Relaxed structures: P42/mnm MoO2(100) on Pmmn RuB2(001)

2 cells of MoO2(100) on 2 of RuB2(001), with [01-1] along [110]; the film is strained by +2.9% and −2.9% in the plane and −0.2% along its normal. The learned potential PET-MAD placed the film on the substrate, for up to three pairs of terminations. DFT then relaxed up to 6 Å on each side of the interface, with the rest of the substrate held and the rest of the film rigid, and the same atoms of each slab alone.

The interface (24 B, 10 Mo, 20 O and 12 Ru atoms), relaxed in r2SCAN+rVV10:
66
Lattice="2.8609 4.6449 0 -2.8609 4.6449 0 0 0 38.4" pbc="T T F"
Ru 1.43 2.322 6.821
Ru 1.43 6.967 6.821
B -0.002 0.849 7.491
B 0 3.797 7.489
B -0.001 5.494 7.491
B 0 8.442 7.489
B -1.431 3.258 8.646
B 1.43 3.258 8.646
B -1.431 6.033 8.646
B 1.43 6.033 8.646
Ru 0 0 9.529
Ru 0 4.645 9.529
Ru -1.431 2.324 10.709
Ru 1.43 2.324 10.709
B 0 0.907 11.563
B 0 3.738 11.563
B 0 5.552 11.563
B 0 8.383 11.563
B -1.43 3.229 12.676
B 1.43 3.229 12.676
B -1.43 6.06 12.676
B 1.43 6.06 12.676
Ru 0 0.007 13.53
Ru -0.001 4.638 13.53
Ru 1.428 2.32 14.724
Ru 1.425 6.967 14.723
B 0.004 0.91 15.597
B -0.01 3.723 15.591
B -0.006 5.56 15.611
B -0.003 8.375 15.627
B -1.393 3.194 16.749
B 1.397 3.173 16.744
B 1.457 6.105 16.723
B -1.477 6.089 16.752
Ru 2.827 4.618 17.519
Ru 0.019 4.666 17.488
O 0.286 5.624 19.287
O -0.284 8.569 19.441
Mo -0.696 6.91 20.536
Mo 1.005 4.419 20.655
O -0.765 5.086 21.502
O 0.558 2.768 21.579
O 0.546 7.393 21.857
O 2.15 5.083 21.984
Mo -0.72 2.232 23.02
Mo -1.918 4.367 22.991
O -1.879 6.122 24.003
O -0.359 3.839 24.095
O 1.002 6.157 24.393
O -0.365 8.452 24.378
Mo 0.844 4.455 25.454
Mo -0.586 6.778 25.454
O 0.663 2.77 26.556
O -0.768 5.092 26.556
O 2.093 5.075 26.847
O 0.663 7.397 26.847
Mo -0.567 2.132 27.871
Mo -1.998 4.454 27.871
O -0.397 3.811 29.047
O -1.827 6.133 29.047
O 1.084 6.18 29.398
O -0.346 8.503 29.398
Mo 0.825 4.446 30.294
Mo -0.606 6.768 30.294
O 1.428 3.213 31.626
O -0.003 5.535 31.626

The strained slab of P42/mnm MoO2(100) alone (10 Mo and 20 O atoms), relaxed in r2SCAN+rVV10:
30
Lattice="2.8609 4.6449 0 -2.8609 4.6449 0 0 0 25.6" pbc="T T F"
O 1.747 3.471 6.699
O 0.369 5.771 6.702
Mo -0.682 6.743 7.991
Mo 0.835 4.471 8.051
O 0.4 2.684 8.735
O -0.986 4.928 8.712
O 0.457 7.334 9.297
O 2.032 5.086 9.356
Mo -0.744 2.243 10.396
Mo -2.004 4.335 10.398
O -1.892 6.14 11.329
O -0.373 3.87 11.429
O 1.004 6.177 11.784
O -0.384 8.464 11.777
Mo 0.811 4.453 12.833
Mo -0.62 6.776 12.833
O 0.629 2.768 13.935
O -0.801 5.09 13.935
O 2.06 5.073 14.226
O 0.629 7.395 14.226
Mo -0.601 2.13 15.25
Mo -2.031 4.452 15.25
O -0.43 3.809 16.426
O -1.861 6.131 16.426
O 1.051 6.178 16.777
O -0.38 8.501 16.777
Mo 0.791 4.444 17.672
Mo -0.639 6.766 17.672
O 1.394 3.211 19.005
O -0.036 5.533 19.005
